Relaxed point defects in Cd3BeO4 (Pmn21)

Each is one defect in a periodic cell, named by the atoms that it adds and removes. Nearby atoms may have rearranged, and its site needn't be the most stable one. Unless it was free, the lattice is the bulk crystal's, which may come from another functional.

In in place of one Cd atom (Be8Cd23InO32, charge +1), relaxed in r2SCAN:
64
Lattice="6.6661 5.8395 -5.4148 6.6661 -5.8395 -5.4148 -6.6661 5.8395 -5.4148" pbc="T T T"
O 6.688 4.797 -15.207
Be 6.702 4.807 -13.591
Cd 3.352 4.964 -13.543
O 5.323 4.046 -13.036
O 8.075 4.053 -13.034
O 3.333 6.875 -12.485
Be 9.992 1.034 -10.867
Cd 1.696 3.933 -10.892
Cd 4.948 3.928 -10.851
Be 3.313 6.866 -10.854
Cd 1.71 9.766 -10.862
Cd 6.667 0.865 -10.833
Be 3.346 1.034 -10.833
Cd 8.365 3.925 -10.835
Cd -0.016 6.685 -10.793
O 3.33 -0.526 -10.302
O 10.008 -0.534 -10.315
O 4.719 1.815 -10.317
O 8.612 1.809 -10.318
O 3.316 5.295 -10.294
O 1.93 7.65 -10.328
O 1.947 1.821 -10.183
O 6.644 -1.056 -9.783
O 0.009 4.739 -9.788
O 6.653 4.765 -9.792
Be 6.669 -1.042 -8.153
Cd -1.687 1.914 -8.154
Be -0.025 4.779 -8.173
Be 6.667 4.799 -8.162
Cd 3.382 -0.902 -8.123
In 1.647 1.885 -8.107
Cd 5.095 1.912 -8.14
Cd 8.298 1.894 -8.126
Cd 3.341 4.981 -8.114
Cd -1.631 7.745 -8.12
Cd 1.62 7.765 -8.14
O 5.302 -1.831 -7.598
O 8.065 -1.834 -7.649
O 6.67 0.513 -7.571
O 0.068 0.613 -7.641
O 1.38 3.901 -7.634
O -1.405 4.025 -7.63
O 5.284 4.023 -7.608
O 8.059 4.025 -7.636
O 0.013 6.339 -7.611
O 3.294 1.106 -7.138
O 3.309 6.895 -7.082
O -3.369 6.954 -7.049
Be 3.312 1.052 -5.46
Cd 6.657 -4.982 -5.448
Cd 4.946 -1.905 -5.413
Cd -0.059 0.846 -5.392
Cd -1.711 3.932 -5.441
Cd 4.985 3.932 -5.417
Cd 1.696 3.968 -5.398
O 1.906 1.821 -4.99
O 4.717 -4.03 -4.923
O 3.32 -0.507 -4.915
O -1.976 1.818 -4.905
O 4.688 1.815 -4.909
Cd 1.625 1.897 -2.796
Cd 3.322 -0.819 -2.707
Cd -1.65 1.9 -2.716
O 0.006 0.536 -2.206
